Relaxed structures: amorphous As38Ge26Se36

A learned potential made each cell by melting and quenching, and DFT then relaxed it at 0 K.

A cell of the glass, with its volume free (As38Ge26Se36), relaxed in r2SCAN+rVV10:
100
Lattice="14.0631 0 0 0 14.0631 0 0 0 14.0631" pbc="T T T"
Ge 0.544 7.185 0.143
Ge 3.553 13.694 0.089
As 11.115 7.809 0.192
As 10.92 0.987 0.483
Se 9.073 11.498 0.548
Se 12.616 5.969 0.609
Se 6.469 3.979 1.146
As 1.062 3.673 1.186
Ge 4.523 5.416 1.154
Se 2.502 11.811 1.166
Ge 7.614 6.036 1.558
Se 5.673 7.436 1.704
Ge 1.382 1.211 1.899
Se 3.899 1.169 1.868
Se 2.025 7.209 1.978
Se 12.057 13.563 2.002
Ge 10.313 12.012 2.499
As 2.607 4.928 2.643
Se 5.976 11.538 2.636
As 8.324 0.539 2.782
Se 11.063 9.817 2.957
Ge 3.656 11.711 3.208
As 9.565 2.666 3.309
Se 9.065 6.182 3.394
As 6.47 1.795 3.897
Se 2.552 9.758 3.944
As 11.944 2.225 4.071
Se 13.963 12.02 4.098
Ge 1.292 1.186 4.436
As 9.203 12.984 4.456
Ge 7.333 11.382 4.632
Ge 12.422 10.361 4.799
As 3.126 13.546 4.863
Se 12.438 4.419 5
As 5.479 8.481 4.994
Se 13.313 8.194 5.067
Ge 7.787 5.185 5.154
As 5.437 5.997 5.256
As 8.21 2.756 5.377
As 7.894 9.086 5.435
Ge 5.377 0.281 5.501
Ge 13.74 13.81 5.669
Se 1.998 2.904 5.975
As 11.569 0.836 6.155
Ge 2.438 10.155 6.289
Se 6.111 12.279 6.448
Ge 13.92 3.673 6.731
Se 11.356 11.264 6.702
As 1.914 6.544 6.836
Se 9.214 5.905 6.919
Ge 0.601 8.632 6.989
As 2.794 12.479 7.089
As 4.56 9.251 7.187
Se 5.004 1.49 7.529
As 5.407 5.648 7.694
As 11.121 9.125 7.766
Se 0.646 13.24 7.769
Se 12.591 2.107 7.914
As 7.562 9.45 7.863
Ge 7.449 7.022 8.049
As 7.216 0.875 8.256
As 3.697 7.293 8.386
As 0.616 5.225 8.49
As 12.515 6.46 8.638
As 13.301 8.784 9.057
As 7.388 3.148 9.274
As 9.686 10.391 9.312
Se 6.969 13.085 9.805
Se 9.687 2.785 9.866
As 8.172 6.541 10.34
Se 2.895 12.52 10.674
As 4.797 5.002 10.841
Se 4.416 1.677 10.891
Ge 9.959 4.849 10.962
As 12.164 5.885 11.032
Ge 9.27 8.664 10.976
Ge 1.311 2.324 11.14
As 10.425 13.445 11.138
Ge 5.058 13.452 11.138
As 5.602 8.817 11.187
Se 11.384 11.301 11.158
As 6.262 3.063 11.541
Ge 2.008 9.072 11.677
Se 13.049 2.527 11.833
As 11.555 8.167 11.823
As 6.346 6.565 11.97
Se 1.547 6.402 12.115
Ge 1.849 0.038 12.252
Se 7.583 9.736 12.328
Ge 12.271 0.401 12.526
Ge 3.506 5.225 12.923
Se 4.114 9.223 13.016
Se 13.982 12.878 12.96
Se 9.57 4.33 13.248
Se 2.548 3.074 13.377
As 5.728 12.751 13.366
Ge 9.304 13.546 13.411
Se 7.163 0.623 13.535
Se 0.334 9.423 13.599
As 9.006 6.615 13.668

A cell of the glass, with its volume free (As38Ge26Se36), relaxed in r2SCAN+rVV10:
100
Lattice="13.9278 0 0 0 13.9278 0 0 0 13.9278" pbc="T T T"
Se 5.493 3.75 0.145
Ge 8.671 12.22 0.284
Se 0.103 0.467 0.386
As 3.336 12.459 0.393
As 10.251 3.453 0.616
Se 6.52 11.529 0.948
As 12.678 4.017 1.129
Se 5.998 7.437 1.077
As 1.992 10.493 1.061
Se 9.744 5.773 1.21
Se 2.065 3.722 1.314
As 11.841 12.472 2.019
Ge 11.826 9.992 2.057
Se 5.064 1.324 2.367
As 11.823 6.028 2.427
As 9.524 13.009 2.482
Ge 3.464 13.526 2.647
Se 9.657 9.118 2.654
Ge 4.169 7.134 2.762
Ge 7.51 4.993 2.936
Ge 3.666 3.201 3.041
Se 11.854 1.674 3.135
Se 1.401 0.612 3.355
Se 8.001 2.538 3.432
As 13.612 9.158 3.566
Se 4.887 4.977 4.012
Ge 9.347 11.067 4.019
Se 0.674 11.253 4.215
Se 0.452 3.798 4.306
Se 5.703 8.454 4.277
Ge 10.104 2.723 4.417
Ge 12.561 12.491 4.397
Ge 10.752 5.11 4.544
As 4.24 12.137 4.61
As 3.687 9.528 4.7
As 6.496 13.143 4.674
As 2.264 2.3 4.87
Se 8.654 6.134 4.866
As 12.696 0.901 5.273
Se 1.768 6.902 5.378
As 11.968 8.926 5.395
Se 7.498 11.177 5.587
As 11.053 11.167 5.762
As 10.331 1.072 6.207
Ge 0.385 5.185 6.212
Se 2.808 13.153 6.22
Se 6.215 2.872 6.511
Se 12.013 5.618 6.619
Ge 6.133 0.529 6.813
Se 3.582 9.597 7.11
Ge 1.676 8.183 7.37
Ge 13.387 9.276 7.404
Se 5.493 5.964 7.858
As 10.351 2.784 8.027
As 10.002 8.976 8.107
As 4.106 13.924 8.08
Se 7.914 13.652 8.189
As 1.469 4.48 8.331
Se 13.657 11.495 8.292
Ge 5.478 3.703 8.659
As 10.168 11.349 8.938
Se 4.921 11.897 8.99
As 12.424 1.962 9.141
As 12.124 8.349 9.331
As 1.792 6.696 9.433
Ge 8.686 1.626 9.459
As 3.34 2.625 9.591
As 13.288 4.256 9.625
Ge 4.274 6.893 9.691
As 8.275 8.426 9.81
Se 4.4 9.249 10.038
As 12.261 10.73 10.158
Ge 6.6 12.883 10.493
As 6.934 3.015 10.588
As 8.389 10.762 10.59
Se 5.181 1.312 10.848
Se 9.345 5.209 10.953
As 9.856 0.2 11.13
Se 1.478 13.503 11.164
Se 5.751 6.004 11.331
As 2.704 4.253 11.412
Ge 10.061 7.594 11.417
Se 1.324 9.622 11.446
As 11.741 1.75 11.515
As 0.378 3.42 11.74
Ge 10.94 4.011 12.229
As 5.219 9.327 12.319
As 13.387 12.963 12.431
As 9.828 10.626 12.644
As 13.007 5.269 12.846
Ge 5.33 11.82 12.761
Ge 2.918 9.048 13.14
Ge 2.238 0.515 13.243
Se 8.591 0.507 13.158
Ge 0.226 10.695 13.269
Ge 3.341 2.888 13.388
Se 8.809 8.626 13.373
Ge 4.858 6.032 13.529
Se 2.546 6.706 13.629
Se 12.507 9.064 13.878

A cell of the glass, with its volume free (As38Ge26Se36), relaxed in r2SCAN+rVV10:
100
Lattice="13.9747 0 0 0 13.9747 0 0 0 13.9747" pbc="T T T"
As 1.564 5.911 0.032
Ge 11.997 7.736 0.197
Se 13.208 11.758 0.42
As 6.295 13.134 0.465
As 9.974 2.594 0.583
Ge 0.588 13.723 0.577
Ge 6.341 1.597 0.914
Ge 3.995 12.535 0.902
Se 9.779 8.229 1.012
As 3.904 10.049 1.188
As 6.366 9.602 1.423
As 11.19 4.518 1.614
Se 3.352 6.436 1.591
Se 4.264 2.322 1.809
Ge 1.035 10.139 1.907
As 13.662 7.87 1.988
As 6.909 5.917 2.101
As 8.208 2.498 2.242
Ge 9.387 6.201 2.281
Ge 6.856 11.782 2.498
Ge 3.547 0.2 2.671
Se 9.109 12.461 2.756
Se 1.146 0.24 2.858
Se 1.324 4.12 3.232
As 6.258 7.993 3.307
As 1.915 6.46 3.541
Se 3.209 9.993 3.479
Se 11.337 0.898 3.57
As 12.2 8.941 3.679
Se 13.411 11.11 3.811
Ge 8.949 0.703 3.87
As 6.781 4.364 4.038
As 8.393 8.916 4.3
Se 4.861 0.275 4.642
As 9.761 6.921 4.64
As 4.429 4.212 4.822
Ge 5.599 11.94 4.828
Se 11.963 4.262 5.239
Se 3.676 6.46 5.217
Ge 0.319 3.723 5.331
As 13.319 7.408 5.283
As 11.556 1.907 5.72
Ge 8.038 5.587 5.779
Se 7.835 12.302 5.817
As 13.95 1.352 5.871
Ge 0.357 10.922 6.061
As 7.842 1.944 6.249
Se 2.116 12.542 6.202
As 1.207 8.653 6.418
As 7.138 9.205 6.437
As 10.979 9.788 6.525
As 6.383 6.954 6.932
Ge 4.121 11.396 6.93
Se 5.177 3.734 7.075
As 1.223 5.115 7.16
As 9.101 3.909 7.262
As 11.839 7.61 7.282
As 12.325 11.651 7.382
Ge 9.018 9.578 8.011
Ge 7.388 12.84 8.035
Se 3.751 9.391 8.123
Ge 0.145 1.89 8.245
Ge 3.04 3.716 8.171
Se 8.556 0.921 8.264
Se 2.476 1.407 8.366
As 13.937 8.158 8.502
As 13.396 4.224 8.583
Se 5.088 12.919 8.581
Ge 7.301 6.567 9.124
Ge 13.427 10.445 9.195
As 7.624 4.14 9.296
Se 12.72 0.395 9.438
Se 8.793 11.518 9.429
Se 9.255 7.865 9.662
Ge 5.825 9.562 9.66
Se 1.403 11.555 9.878
As 2.161 6.42 10.147
As 3.635 4.432 10.432
Se 5.569 7.23 10.583
As 0.187 5.008 10.813
As 0.431 13.483 10.934
Se 9.348 4.452 10.979
Se 11.886 10.238 11.093
As 1.712 3.124 11.33
Se 9.545 0.578 11.846
As 13.001 8.213 11.901
Se 5.353 10.521 11.98
Ge 7.202 12.403 11.991
Ge 12.367 12.614 12.193
As 2.73 7.355 12.356
Ge 8.696 2.707 12.458
Se 1.107 9.123 12.695
Se 6.336 2.759 12.804
Ge 7.328 9.089 12.891
Se 8.879 10.991 13.054
Se 2.557 13.443 13.206
Se 13.171 1.35 13.499
Se 11.819 5.431 13.482
Se 2.284 3.655 13.58
Ge 10.91 0.149 13.966

A cell of the glass, with its volume free (As38Ge26Se36), relaxed in r2SCAN+rVV10:
100
Lattice="14.028 0 0 0 14.028 0 0 0 14.028" pbc="T T T"
Se 10.772 4.518 0.551
Ge 6.53 12.494 0.636
As 7.308 2.465 0.661
Ge 10.509 13.103 0.693
Se 0.653 12.849 0.815
Se 2.258 1.933 1.078
As 1.179 7.177 1.249
Ge 3.327 9.736 1.166
Ge 3.677 3.796 1.347
Se 8.194 9.309 1.256
Se 4.744 7.82 1.527
As 0.09 10.652 1.609
Ge 12.676 13.565 1.949
Se 12.798 1.903 2.101
As 12.857 7.382 2.092
As 5.838 3.341 2.435
Se 4.133 13.31 2.718
As 10.363 5.33 2.806
Se 9.819 12.088 2.926
Ge 11.191 9.826 3.012
Se 2.836 5.132 3.104
Se 1.967 10.207 3.105
Ge 7.429 12.388 3.053
As 12.805 5.211 3.263
Ge 5.233 1.22 3.499
Se 9.686 3.287 3.831
Se 7.46 0.572 4.014
Ge 1.595 3.253 4.117
As 11.914 2.441 4.311
Ge 12.875 13.175 4.441
Se 9.903 8.54 4.721
Ge 3.82 11.977 4.814
Se 12.684 10.777 5.049
As 7.074 10.852 5.024
Se 11.028 0.438 5.299
Se 3.766 2.021 5.273
As 12.638 6.285 5.446
As 1.04 6.87 5.425
Se 0.307 0.411 5.882
Ge 2.643 13.931 5.911
As 6.451 7.693 6.162
Ge 10.505 10.299 6.177
As 8.823 12.037 6.246
As 5.912 4.256 6.346
As 1.643 4.625 6.266
As 5.806 12.54 6.334
As 7.971 5.737 6.439
As 4.393 6.236 6.515
Se 3.249 9.491 6.632
As 13.274 4.334 6.831
As 0.37 7.911 7.541
Ge 5.022 10.685 7.736
Se 3.275 0.484 8.206
Se 7.436 1.429 8.169
Se 6.721 8.972 8.234
Se 0.655 11.54 8.438
As 10.344 4.009 8.454
Se 10.696 9.774 8.467
Ge 8.521 10.984 8.635
As 6.475 3.518 8.731
As 13.294 5.986 8.665
As 2.502 8.416 8.689
As 8.268 5.255 8.881
Se 4.005 6.476 8.866
Se 10.355 13.586 8.905
Se 13.45 1.583 8.968
Ge 9.53 1.779 9.29
Ge 2.516 12.657 9.441
As 1.077 4.752 9.835
Se 4.378 11.229 9.965
Ge 12.325 13.936 10.213
Ge 13.288 3.289 10.609
As 13.603 11.809 10.588
As 11.068 4.374 10.812
Ge 5.694 2.895 11.112
Se 13.394 8.104 11.117
Ge 1.396 9.527 11.29
Se 6.417 0.612 11.413
Se 8.981 8.688 11.539
Se 1.474 13.116 11.543
As 9.778 2.425 11.67
As 3.351 3.136 11.744
Ge 0.88 6.352 11.693
Se 2.938 7.574 11.86
As 6.856 7.652 11.979
As 11.576 0.826 12.396
Se 7.998 12.173 12.747
Se 13.412 2.289 12.773
Ge 3.259 0.975 13.102
Ge 6.448 4.177 13.108
Se 8.011 5.936 13.244
As 4.085 4.948 13.269
Ge 9.217 10.23 13.348
Se 11.414 11 13.589
As 5.763 0.738 13.735
As 4.828 11.014 13.684
As 0.282 5.353 13.849
As 12.069 6.452 13.895
As 1.255 9.288 13.923
Ge 6.185 8.961 14.026

A cell of the glass, with its volume free (As38Ge26Se36), relaxed in r2SCAN+rVV10:
100
Lattice="13.9321 0 0 0 13.9321 0 0 0 13.9321" pbc="T T T"
Ge 2.468 10.827 0.159
Se 9.809 5.607 0.274
As 4.691 10.009 0.923
As 0.931 3.453 1.081
Ge 11.805 4.724 1.13
As 12.596 2.391 1.302
Se 9.585 1.106 1.393
As 6.069 6.549 1.39
As 9.906 7.665 1.631
Se 1.257 12.073 1.749
Ge 10.982 13.15 1.691
As 7.543 8.461 1.949
Ge 3.227 13.631 1.916
As 4.082 7.889 2.042
As 9.556 11.168 1.982
Se 7.524 12.177 2.681
Se 12.778 9.142 2.761
Ge 1.251 8.702 2.854
Se 6.466 1.939 3.001
Se 12.244 5.378 3.336
Ge 8.448 0.461 3.538
Se 2.793 1.887 3.48
Se 8.539 4.59 3.717
Ge 6.551 5.877 3.732
Se 12.361 13.04 3.651
Ge 10.125 6.434 3.759
Se 4.438 12.559 3.85
Se 1.521 6.463 4.072
Ge 4.861 0.885 4.302
As 4.758 8.852 4.278
As 7.102 8.143 4.394
Se 13.243 2.441 4.767
Se 1.801 10.14 4.777
As 10.836 11.592 4.909
Ge 12.148 9.444 5.002
Se 4.882 4.902 5.115
Ge 3.534 6.897 5.243
Ge 1.397 1.809 5.506
As 11.048 7.373 5.88
Ge 13.612 4.423 6.299
Se 1.381 13.478 6.263
Se 10.134 3.879 6.43
As 0.225 9.735 6.464
Se 8.292 10.414 6.465
Se 4.997 1.286 6.646
As 8.587 0.27 6.654
As 11.022 0.655 6.71
As 8.034 2.699 6.678
Se 1.904 3.468 7.075
As 0.551 7.276 7.129
As 11.714 12.288 7.139
Ge 9.25 8.347 7.235
Se 4.484 11.347 7.3
Ge 3.489 13.514 7.301
Se 7.604 6.641 7.644
Se 2.929 7.284 7.559
Ge 11.79 3.712 8.195
Ge 9.638 11.444 8.243
As 11.556 1.348 9.038
As 8.256 13.425 8.982
Ge 8.146 2.937 9.098
As 12.347 9.538 9.078
Ge 1.282 11.096 9.16
Ge 8.674 5.34 9.392
As 9.949 9.219 9.435
As 5.652 11.832 9.369
Se 3.103 0.164 9.601
As 13.667 7.494 9.595
Se 6.445 9.566 9.587
Se 5.78 3.059 9.825
Se 11.007 5.514 9.763
As 9.459 1.195 10.315
Se 1.673 8.814 10.371
As 3.405 11.847 10.477
As 2.335 4.207 10.635
Se 0.201 12.227 11.044
As 13.918 4.143 11.244
Ge 12.393 10.657 11.288
Se 7.564 6.068 11.43
Ge 5.604 1.055 11.516
As 0.089 1.737 11.671
As 3.312 6.111 11.919
Ge 6.803 9.898 11.919
As 10.73 12.344 11.934
Ge 6.378 4.117 11.979
As 3.442 2.591 12.22
Se 4.817 8.904 12.73
Se 8.803 8.909 12.711
Se 3.522 12.596 12.725
Ge 1.171 9.004 12.801
Se 7.058 12.089 12.779
As 11.928 1.604 12.964
Se 7.223 2.2 13.047
Se 12.746 9.101 13.08
As 4.446 4.494 13.442
As 13.929 5.172 13.532
Ge 9.193 11.179 13.46
As 1.652 1.609 13.572
As 12.405 13.169 13.584
As 1.851 6.819 13.801

A cell of the glass, with its volume free (As38Ge26Se36), relaxed in r2SCAN+rVV10:
100
Lattice="14.0763 0 0 0 14.0763 0 0 0 14.0763" pbc="T T T"
As 7.45 2.228 0.103
Ge 13.773 7.064 0.098
Se 2.034 7.363 0.199
Ge 6.286 12.426 0.293
Se 7.854 10.617 0.667
As 2.448 5.047 0.912
As 8.09 5.763 1.065
Se 3.387 10.063 1.334
Se 7.307 0.233 1.419
Se 12.385 11.632 1.686
Se 2.576 13.567 1.666
Ge 5.865 5.116 1.918
As 10.998 8.244 1.925
Ge 5.584 8.61 1.871
Ge 4.424 12.183 1.895
Ge 10.535 13.248 1.989
Se 1.215 2.529 2.405
As 12.992 6.846 2.452
Ge 3.553 1.628 2.576
Se 4.352 6.715 2.795
As 9.535 4.708 2.853
Ge 9.074 7.095 2.924
Se 14.058 8.85 3.236
Se 6.085 3.262 3.397
Se 9.07 11.958 3.401
Se 11.008 0.965 3.479
As 11.912 9.957 3.496
Se 5.293 11.879 4.071
Se 7.682 8.387 4.279
Ge 0.963 3.409 4.593
As 7.754 4.557 4.569
As 1.157 12.074 4.741
As 0.058 0.187 4.947
As 1.46 5.856 4.935
Ge 9.72 13.676 4.953
Se 12.668 3.545 5.06
As 3.781 1.193 5.183
Ge 3.453 12.887 5.259
Se 7.696 0.755 5.464
As 4.967 6.421 5.846
As 4.143 8.709 5.793
Se 11.421 6.945 6.019
Ge 13.38 5.555 6.096
As 1.634 1.672 6.206
As 8.655 2.851 6.193
Se 10.971 12.456 6.577
Ge 7.778 7.336 6.663
As 9.314 9.521 6.793
Se 7.569 11.169 6.823
As 2.887 5.662 7.019
Ge 1.388 11.307 7.088
Ge 12.868 13.867 7.051
Se 6.753 3.794 7.339
As 6.101 9.269 7.257
Se 0.779 9.003 7.37
Se 3.655 11.968 7.511
As 2.939 8.006 7.812
Se 11.927 1.73 8.099
Ge 11.769 6.889 8.391
Se 13.712 5.555 8.485
As 13.872 12.289 8.645
Se 3.622 2.281 8.693
Se 6.91 0.125 8.953
Ge 5.988 2.314 9.022
As 9.712 9.778 9.191
Se 12.011 9.088 9.254
Se 10.097 5.697 9.587
As 5.378 9.088 9.76
Se 6.635 7.025 9.885
Ge 8.907 7.66 10.15
Ge 11.296 0.789 10.229
As 0.69 1.777 10.318
As 1.208 13.413 10.346
As 11.504 12.407 10.557
Ge 3.614 3.379 10.816
As 6.906 10.845 10.826
As 9.228 1.94 10.919
Se 2.534 5.499 10.94
As 7.677 0.076 11.217
As 6.057 3.524 11.162
Se 2.144 9.847 11.598
As 12.776 2.055 11.703
As 13.561 12.614 11.956
As 5.157 12.038 12.169
As 2.14 2.071 12.317
As 5.967 1.436 12.42
As 9.966 12.174 12.403
Se 9.263 7.962 12.55
Ge 7.387 9.385 12.745
Ge 1.451 4.406 12.799
Se 13.225 5.086 12.937
Se 12.941 9.006 12.89
Ge 3.995 10.031 13.026
Se 5.387 8.049 13.158
As 9.807 2.253 13.294
Ge 0.652 10.729 13.423
As 13.15 0.401 13.491
Ge 10.68 14.058 13.735
Se 4.609 4.477 14.048
Ge 10.896 10.198 13.963
